Relaxed crystal structures

Nb2Co3Sn2 (R3m), relaxed in r2SCAN:
{"group": "R3m", "cell": {"a": 4.283, "c": 20.881}, "sites": [["Nb", "3a", 0, 0, 0], ["Nb", "3a", 0, 0, 0.5072], ["Co", "3a", 0, 0, 0.1266], ["Co", "3a", 0, 0, 0.3789], ["Co", "3a", 0, 0, 0.6312], ["Sn", "3a", 0, 0, 0.2503], ["Sn", "3a", 0, 0, 0.7587]]}

V2Co3Sn2 (R3m), relaxed in r2SCAN:
{"group": "R3m", "cell": {"a": 4.173, "c": 20.193}, "sites": [["V", "3a", 0, 0, 0], ["V", "3a", 0, 0, 0.5051], ["Co", "3a", 0, 0, 0.1214], ["Co", "3a", 0, 0, 0.3756], ["Co", "3a", 0, 0, 0.6313], ["Sn", "3a", 0, 0, 0.247], ["Sn", "3a", 0, 0, 0.7595]]}

V2Co3Sn2 (P-4m2), relaxed in r2SCAN:
{"group": "P-4m2", "cell": {"a": 4.163, "c": 5.865}, "sites": [["V", "2g", 0, 0.5, 0.2487], ["Co", "1a", 0, 0, 0], ["Co", "1b", 0.5, 0.5, 0], ["Co", "1c", 0.5, 0.5, 0.5], ["Sn", "2g", 0, 0.5, 0.7311]]}

V2Co3Sn2 (I4/mmm), relaxed in r2SCAN:
{"group": "I4/mmm", "cell": {"a": 2.985, "c": 24.731}, "sites": [["V", "4e", 0, 0, 0.4433], ["Co", "2a", 0, 0, 0], ["Co", "4e", 0, 0, 0.1068], ["Sn", "4e", 0, 0, 0.3175]]}
